Relaxed structures from a DFT study of the reaction GeH3* → GeH2* + H* (decomposition of an adsorbed fragment; the group's H moves to a surface Si atom that is three or more bonds from its site, and its Ge atom bonds to a surface P atom that is two bonds from its site) at the two atoms of one dimer (Si-GeH3 and Si-H) on otherwise clean Si(001)-2×1, with one P atom in the nearest like top site that isn't bonded to the site

They can include metastable forms and reference structures, such as a clean host or a free molecule. Learned potentials proposed many of the starting structures, and made any amorphous part.

A slab (GeH36PSi111, net moment 1 μB), relaxed in r2SCAN+rVV10 with the first 64 atoms held:
149
Lattice="15.3748 0 0 0 15.3748 0 0 0 25" pbc="T T F"
H 1.922 0.789 6
H 5.766 0.789 6
H 9.609 0.789 6
H 13.453 0.789 6
H 1.922 3.055 6
H 5.766 3.055 6
H 9.609 3.055 6
H 13.453 3.055 6
H 1.922 4.633 6
H 5.766 4.633 6
H 9.609 4.633 6
H 13.453 4.633 6
H 1.922 6.899 6
H 5.766 6.899 6
H 9.609 6.899 6
H 13.453 6.899 6
H 1.922 8.476 6
H 5.766 8.476 6
H 9.609 8.476 6
H 13.453 8.476 6
H 1.922 10.742 6
H 5.766 10.742 6
H 9.609 10.742 6
H 13.453 10.742 6
H 1.922 12.32 6
H 5.766 12.32 6
H 9.609 12.32 6
H 13.453 12.32 6
H 1.922 14.586 6
H 5.766 14.586 6
H 9.609 14.586 6
H 13.453 14.586 6
Si 1.922 1.922 6.968
Si 5.766 1.922 6.968
Si 9.609 1.922 6.968
Si 13.453 1.922 6.968
Si 1.922 5.766 6.968
Si 5.766 5.766 6.968
Si 9.609 5.766 6.968
Si 13.453 5.766 6.968
Si 1.922 9.609 6.968
Si 5.766 9.609 6.968
Si 9.609 9.609 6.968
Si 13.453 9.609 6.968
Si 1.922 13.453 6.968
Si 5.766 13.453 6.968
Si 9.609 13.453 6.968
Si 13.453 13.453 6.968
Si 0 1.922 8.327
Si 3.844 1.922 8.327
Si 7.687 1.922 8.327
Si 11.531 1.922 8.327
Si 0 5.766 8.327
Si 3.844 5.766 8.327
Si 7.687 5.766 8.327
Si 11.531 5.766 8.327
Si 0 9.609 8.327
Si 3.844 9.609 8.327
Si 7.687 9.609 8.327
Si 11.531 9.609 8.327
Si 0 13.453 8.327
Si 3.844 13.453 8.327
Si 7.687 13.453 8.327
Si 11.531 13.453 8.327
Si 3.878 0 9.703
Si 15.309 0.001 9.685
Si 3.893 3.847 9.679
Si 7.655 3.848 9.68
Si 15.343 3.845 9.69
Si 11.564 3.852 9.695
Si 3.867 7.677 9.681
Si 7.639 7.683 9.678
Si 11.581 7.675 9.661
Si 15.328 7.684 9.676
Si 3.895 11.537 9.667
Si 7.668 11.535 9.676
Si 11.596 11.544 9.674
Si 15.357 11.533 9.685
Si 7.645 15.37 9.705
Si 11.53 15.366 9.706
Si 1.893 0.003 10.941
Si 1.941 3.843 10.941
Si 1.902 7.686 10.941
Si 9.622 7.659 10.896
Si 1.951 11.532 10.939
Si 9.64 11.569 10.921
Si 9.598 3.871 10.961
Si 9.578 15.341 11.018
Si 13.42 0.002 11.148
Si 13.457 3.848 11.147
Si 5.776 3.852 11.133
Si 5.747 7.66 11.13
Si 13.447 7.677 11.126
Si 5.774 11.546 11.109
Si 13.478 11.537 11.138
Si 5.766 0.001 11.18
Si 9.712 9.605 12.115
Si 1.914 1.923 12.272
Si 9.595 1.937 12.258
Si 1.915 5.765 12.269
Si 9.577 5.802 12.29
Si 1.944 9.61 12.267
Si 1.915 13.454 12.265
Si 9.566 13.406 12.373
Si 5.747 9.609 12.465
Si 13.49 9.601 12.519
Si 13.438 1.93 12.558
Si 5.764 1.956 12.566
Si 5.773 5.751 12.577
Si 13.434 5.768 12.557
Si 5.762 13.43 12.577
Si 13.452 13.451 12.56
Si 7.866 9.577 13.471
Si 11.446 9.595 13.703
Si 0.096 1.816 13.807
Si 3.729 2.041 13.812
Si 7.822 2.045 13.779
Si 11.381 1.96 13.778
Si 3.731 5.651 13.804
Si 11.376 5.787 13.784
Si 0.097 5.876 13.804
Si 0.125 9.499 13.793
Si 3.766 9.718 13.799
Si 3.725 13.341 13.801
Si 11.429 13.41 13.834
Si 0.106 13.56 13.807
Si 7.809 5.756 13.855
Si 7.747 13.356 13.918
Si 2.854 0.003 14.536
Si 0.978 3.846 14.54
Si 2.869 7.69 14.53
Si 0.997 11.529 14.535
Si 8.416 0.033 14.878
Si 10.71 0.004 14.854
Si 10.781 11.453 14.943
Si 10.645 3.873 14.962
Si 10.785 7.732 14.966
Si 8.386 7.837 14.972
Si 8.392 11.289 14.998
P 8.309 3.874 15.102
Si 0.63 0.001 15.262
Si 3.198 3.848 15.273
Si 0.643 7.691 15.257
Si 3.221 11.527 15.262
H 11.111 3.867 16.378
H 11.334 7.768 16.353
H 6.118 9.568 16.609
Ge 7.656 9.552 16.591
H 8.156 9.538 18.044

A slab (GeH36PSi111, net moment 1 μB), relaxed in r2SCAN+rVV10 with the first 64 atoms held:
149
Lattice="15.3748 0 0 0 15.3748 0 0 0 25" pbc="T T F"
H 1.922 0.789 6
H 5.766 0.789 6
H 9.609 0.789 6
H 13.453 0.789 6
H 1.922 3.055 6
H 5.766 3.055 6
H 9.609 3.055 6
H 13.453 3.055 6
H 1.922 4.633 6
H 5.766 4.633 6
H 9.609 4.633 6
H 13.453 4.633 6
H 1.922 6.899 6
H 5.766 6.899 6
H 9.609 6.899 6
H 13.453 6.899 6
H 1.922 8.476 6
H 5.766 8.476 6
H 9.609 8.476 6
H 13.453 8.476 6
H 1.922 10.742 6
H 5.766 10.742 6
H 9.609 10.742 6
H 13.453 10.742 6
H 1.922 12.32 6
H 5.766 12.32 6
H 9.609 12.32 6
H 13.453 12.32 6
H 1.922 14.586 6
H 5.766 14.586 6
H 9.609 14.586 6
H 13.453 14.586 6
Si 1.922 1.922 6.968
Si 5.766 1.922 6.968
Si 9.609 1.922 6.968
Si 13.453 1.922 6.968
Si 1.922 5.766 6.968
Si 5.766 5.766 6.968
Si 9.609 5.766 6.968
Si 13.453 5.766 6.968
Si 1.922 9.609 6.968
Si 5.766 9.609 6.968
Si 9.609 9.609 6.968
Si 13.453 9.609 6.968
Si 1.922 13.453 6.968
Si 5.766 13.453 6.968
Si 9.609 13.453 6.968
Si 13.453 13.453 6.968
Si 0 1.922 8.327
Si 3.844 1.922 8.327
Si 7.687 1.922 8.327
Si 11.531 1.922 8.327
Si 0 5.766 8.327
Si 3.844 5.766 8.327
Si 7.687 5.766 8.327
Si 11.531 5.766 8.327
Si 0 9.609 8.327
Si 3.844 9.609 8.327
Si 7.687 9.609 8.327
Si 11.531 9.609 8.327
Si 0 13.453 8.327
Si 3.844 13.453 8.327
Si 7.687 13.453 8.327
Si 11.531 13.453 8.327
Si 3.878 -0.001 9.701
Si 15.311 0 9.684
Si 3.888 3.848 9.684
Si 7.656 3.846 9.683
Si 11.559 3.85 9.694
Si 15.346 3.844 9.692
Si 3.873 7.678 9.678
Si 7.638 7.684 9.676
Si 11.58 7.675 9.659
Si 15.336 7.684 9.673
Si 3.887 11.536 9.672
Si 7.663 11.535 9.674
Si 11.591 11.546 9.67
Si 15.359 11.534 9.687
Si 7.647 15.371 9.704
Si 11.531 15.366 9.709
Si 1.894 0.002 10.94
Si 1.911 7.686 10.937
Si 9.621 7.659 10.892
Si 9.635 11.569 10.916
Si 1.936 3.849 10.959
Si 9.599 3.867 10.97
Si 1.945 11.528 10.956
Si 9.579 15.343 11.02
Si 13.454 3.839 11.14
Si 5.776 3.853 11.135
Si 5.751 7.662 11.13
Si 13.453 7.679 11.115
Si 5.771 11.544 11.108
Si 13.475 11.545 11.128
Si 5.768 0 11.176
Si 13.424 0.001 11.15
Si 9.709 9.606 12.11
Si 1.917 1.917 12.276
Si 9.597 1.935 12.274
Si 1.951 5.778 12.274
Si 9.573 5.804 12.289
Si 1.98 9.597 12.269
Si 1.916 13.459 12.273
Si 9.565 13.404 12.366
Si 13.422 5.766 12.535
Si 5.743 9.612 12.467
Si 13.473 9.607 12.498
Si 13.447 1.928 12.563
Si 5.766 1.951 12.562
Si 5.768 5.751 12.577
Si 5.765 13.431 12.573
Si 13.455 13.451 12.563
Si 7.865 9.578 13.466
Si 11.441 9.6 13.699
Si 0.103 1.803 13.816
Si 11.398 1.944 13.793
Si 3.735 2.029 13.811
Si 7.816 2.042 13.784
Si 3.728 5.704 13.803
Si 0.086 5.804 13.766
Si 11.38 5.799 13.777
Si 0.114 9.576 13.751
Si 3.762 9.666 13.796
Si 3.732 13.348 13.805
Si 11.426 13.412 13.826
Si 0.108 13.573 13.819
Si 7.803 5.763 13.851
Si 7.748 13.355 13.913
Si 2.857 0 14.549
Si 1.021 3.815 14.54
Si 1.042 11.564 14.533
Si 8.428 0.03 14.867
Si 10.636 3.875 14.902
Si 0.822 7.692 14.947
Si 10.781 11.458 14.94
Si 10.726 15.37 14.878
Si 3.222 7.689 14.973
Si 10.785 7.739 14.964
Si 8.386 7.841 14.969
Si 8.393 11.289 14.993
P 8.32 3.879 15.094
Si 3.23 3.861 15.235
Si 3.255 11.511 15.229
Si 0.63 0.002 15.281
H 11.341 7.773 16.349
H 3.708 7.689 16.383
H 6.114 9.573 16.593
Ge 7.651 9.555 16.586
H 8.144 9.542 18.041

A slab (GeH36PSi111, net moment 1 μB), relaxed in r2SCAN+rVV10 with the first 64 atoms held:
149
Lattice="15.3748 0 0 0 15.3748 0 0 0 25" pbc="T T F"
H 1.922 0.789 6
H 5.766 0.789 6
H 9.609 0.789 6
H 13.453 0.789 6
H 1.922 3.055 6
H 5.766 3.055 6
H 9.609 3.055 6
H 13.453 3.055 6
H 1.922 4.633 6
H 5.766 4.633 6
H 9.609 4.633 6
H 13.453 4.633 6
H 1.922 6.899 6
H 5.766 6.899 6
H 9.609 6.899 6
H 13.453 6.899 6
H 1.922 8.476 6
H 5.766 8.476 6
H 9.609 8.476 6
H 13.453 8.476 6
H 1.922 10.742 6
H 5.766 10.742 6
H 9.609 10.742 6
H 13.453 10.742 6
H 1.922 12.32 6
H 5.766 12.32 6
H 9.609 12.32 6
H 13.453 12.32 6
H 1.922 14.586 6
H 5.766 14.586 6
H 9.609 14.586 6
H 13.453 14.586 6
Si 1.922 1.922 6.968
Si 5.766 1.922 6.968
Si 9.609 1.922 6.968
Si 13.453 1.922 6.968
Si 1.922 5.766 6.968
Si 5.766 5.766 6.968
Si 9.609 5.766 6.968
Si 13.453 5.766 6.968
Si 1.922 9.609 6.968
Si 5.766 9.609 6.968
Si 9.609 9.609 6.968
Si 13.453 9.609 6.968
Si 1.922 13.453 6.968
Si 5.766 13.453 6.968
Si 9.609 13.453 6.968
Si 13.453 13.453 6.968
Si 0 1.922 8.327
Si 3.844 1.922 8.327
Si 7.687 1.922 8.327
Si 11.531 1.922 8.327
Si 0 5.766 8.327
Si 3.844 5.766 8.327
Si 7.687 5.766 8.327
Si 11.531 5.766 8.327
Si 0 9.609 8.327
Si 3.844 9.609 8.327
Si 7.687 9.609 8.327
Si 11.531 9.609 8.327
Si 0 13.453 8.327
Si 3.844 13.453 8.327
Si 7.687 13.453 8.327
Si 11.531 13.453 8.327
Si 3.876 0 9.701
Si 15.31 0 9.683
Si 3.897 3.845 9.682
Si 7.655 3.847 9.682
Si 15.346 3.845 9.691
Si 11.567 3.853 9.693
Si 3.867 7.677 9.68
Si 7.64 7.684 9.68
Si 11.58 7.675 9.662
Si 15.326 7.683 9.678
Si 3.899 11.539 9.67
Si 7.669 11.536 9.678
Si 11.601 11.543 9.67
Si 15.36 11.533 9.685
Si 7.635 15.371 9.701
Si 11.526 15.366 9.705
Si 1.892 0.002 10.939
Si 1.943 3.843 10.943
Si 1.902 7.686 10.941
Si 9.623 7.66 10.901
Si 1.954 11.533 10.94
Si 9.647 11.568 10.916
Si 9.603 3.877 10.96
Si 9.569 15.347 11.01
Si 13.418 0.001 11.141
Si 5.779 3.844 11.141
Si 13.458 3.85 11.146
Si 5.746 7.659 11.129
Si 13.445 7.676 11.129
Si 13.48 11.533 11.136
Si 5.777 11.553 11.115
Si 5.759 0.001 11.18
Si 9.71 9.609 12.12
Si 1.914 1.921 12.271
Si 9.571 1.944 12.255
Si 1.914 5.765 12.27
Si 9.574 5.802 12.295
Si 1.943 9.61 12.266
Si 1.914 13.455 12.266
Si 9.543 13.408 12.36
Si 5.744 9.609 12.461
Si 13.49 9.601 12.522
Si 5.773 1.945 12.577
Si 13.441 1.927 12.55
Si 5.772 5.75 12.575
Si 13.431 5.767 12.563
Si 5.77 13.438 12.587
Si 13.455 13.452 12.551
Si 7.859 9.583 13.471
Si 11.445 9.59 13.71
Si 0.095 1.814 13.806
Si 3.73 2.032 13.81
Si 7.831 1.976 13.805
Si 11.384 1.974 13.769
Si 3.731 5.649 13.804
Si 11.371 5.78 13.792
Si 0.096 5.877 13.805
Si 0.126 9.499 13.793
Si 3.765 9.716 13.798
Si 3.725 13.344 13.802
Si 11.43 13.389 13.822
Si 0.105 13.561 13.809
Si 7.803 5.749 13.856
Si 7.758 13.429 13.933
Si 2.843 0 14.539
Si 0.977 3.846 14.539
Si 2.87 7.688 14.53
Si 0.997 11.53 14.535
Si 10.466 15.366 14.566
Si 10.735 11.45 14.927
Si 10.615 3.868 14.966
Si 10.775 7.728 14.971
Si 8.376 7.839 14.972
Si 8.348 11.317 14.987
P 8.289 3.857 15.092
Si 8.264 0.047 15.16
Si 0.618 0.002 15.27
Si 3.196 3.843 15.268
Si 0.645 7.691 15.259
Si 3.222 11.527 15.261
H 11.097 3.84 16.375
H 11.325 7.766 16.358
H 6.111 9.568 16.615
Ge 7.649 9.563 16.587
H 8.156 9.553 18.036

A slab (GeH36PSi111, net moment 1 μB), relaxed in r2SCAN+rVV10 with the first 64 atoms held:
149
Lattice="15.3748 0 0 0 15.3748 0 0 0 25" pbc="T T F"
H 1.922 0.789 6
H 5.766 0.789 6
H 9.609 0.789 6
H 13.453 0.789 6
H 1.922 3.055 6
H 5.766 3.055 6
H 9.609 3.055 6
H 13.453 3.055 6
H 1.922 4.633 6
H 5.766 4.633 6
H 9.609 4.633 6
H 13.453 4.633 6
H 1.922 6.899 6
H 5.766 6.899 6
H 9.609 6.899 6
H 13.453 6.899 6
H 1.922 8.476 6
H 5.766 8.476 6
H 9.609 8.476 6
H 13.453 8.476 6
H 1.922 10.742 6
H 5.766 10.742 6
H 9.609 10.742 6
H 13.453 10.742 6
H 1.922 12.32 6
H 5.766 12.32 6
H 9.609 12.32 6
H 13.453 12.32 6
H 1.922 14.586 6
H 5.766 14.586 6
H 9.609 14.586 6
H 13.453 14.586 6
Si 1.922 1.922 6.968
Si 5.766 1.922 6.968
Si 9.609 1.922 6.968
Si 13.453 1.922 6.968
Si 1.922 5.766 6.968
Si 5.766 5.766 6.968
Si 9.609 5.766 6.968
Si 13.453 5.766 6.968
Si 1.922 9.609 6.968
Si 5.766 9.609 6.968
Si 9.609 9.609 6.968
Si 13.453 9.609 6.968
Si 1.922 13.453 6.968
Si 5.766 13.453 6.968
Si 9.609 13.453 6.968
Si 13.453 13.453 6.968
Si 0 1.922 8.327
Si 3.844 1.922 8.327
Si 7.687 1.922 8.327
Si 11.531 1.922 8.327
Si 0 5.766 8.327
Si 3.844 5.766 8.327
Si 7.687 5.766 8.327
Si 11.531 5.766 8.327
Si 0 9.609 8.327
Si 3.844 9.609 8.327
Si 7.687 9.609 8.327
Si 11.531 9.609 8.327
Si 0 13.453 8.327
Si 3.844 13.453 8.327
Si 7.687 13.453 8.327
Si 11.531 13.453 8.327
Si 3.876 -0.001 9.699
Si 15.312 0 9.682
Si 3.893 3.846 9.687
Si 7.657 3.846 9.685
Si 15.348 3.844 9.693
Si 11.561 3.851 9.693
Si 3.872 7.678 9.677
Si 7.638 7.684 9.677
Si 11.578 7.675 9.661
Si 15.334 7.684 9.674
Si 3.892 11.538 9.674
Si 7.667 11.536 9.678
Si 11.596 11.545 9.668
Si 15.363 11.534 9.687
Si 7.636 15.371 9.698
Si 11.526 15.366 9.707
Si 1.894 0.002 10.938
Si 1.909 7.686 10.938
Si 9.621 7.661 10.897
Si 9.645 11.569 10.916
Si 1.939 3.848 10.959
Si 9.603 3.873 10.97
Si 1.949 11.529 10.957
Si 9.567 15.346 11.009
Si 13.422 0.001 11.143
Si 5.78 3.846 11.144
Si 13.455 3.841 11.139
Si 5.749 7.66 11.129
Si 13.45 7.678 11.118
Si 13.477 11.543 11.126
Si 5.776 11.551 11.115
Si 5.76 0 11.176
Si 9.708 9.609 12.117
Si 1.918 1.916 12.276
Si 9.572 1.938 12.265
Si 1.951 5.777 12.275
Si 9.572 5.806 12.296
Si 1.981 9.598 12.27
Si 1.919 13.461 12.273
Si 9.544 13.408 12.36
Si 13.419 5.764 12.539
Si 5.741 9.611 12.463
Si 13.472 9.608 12.501
Si 5.777 1.941 12.573
Si 13.451 1.924 12.555
Si 5.767 5.75 12.577
Si 5.776 13.439 12.583
Si 13.459 13.453 12.556
Si 7.859 9.584 13.467
Si 11.441 9.597 13.707
Si 0.103 1.802 13.815
Si 3.739 2.024 13.811
Si 7.827 1.961 13.808
Si 11.398 1.961 13.777
Si 3.728 5.703 13.803
Si 0.085 5.803 13.766
Si 11.378 5.795 13.787
Si 0.113 9.575 13.752
Si 3.762 9.665 13.797
Si 3.736 13.352 13.804
Si 11.432 13.392 13.819
Si 0.11 13.572 13.818
Si 7.799 5.76 13.854
Si 7.76 13.432 13.932
Si 1.021 3.815 14.541
Si 1.042 11.561 14.534
Si 2.855 0 14.552
Si 10.467 15.363 14.579
Si 10.601 3.87 14.895
Si 0.825 7.69 14.942
Si 10.735 11.455 14.926
Si 3.223 7.688 14.973
Si 10.78 7.737 14.973
Si 8.379 7.845 14.972
Si 8.348 11.319 14.981
P 8.302 3.857 15.077
Si 8.258 0.041 15.173
Si 3.232 3.858 15.234
Si 3.257 11.512 15.228
Si 0.625 0.001 15.283
H 3.705 7.689 16.386
H 11.333 7.775 16.359
H 6.119 9.572 16.628
Ge 7.655 9.57 16.587
H 8.179 9.562 18.031
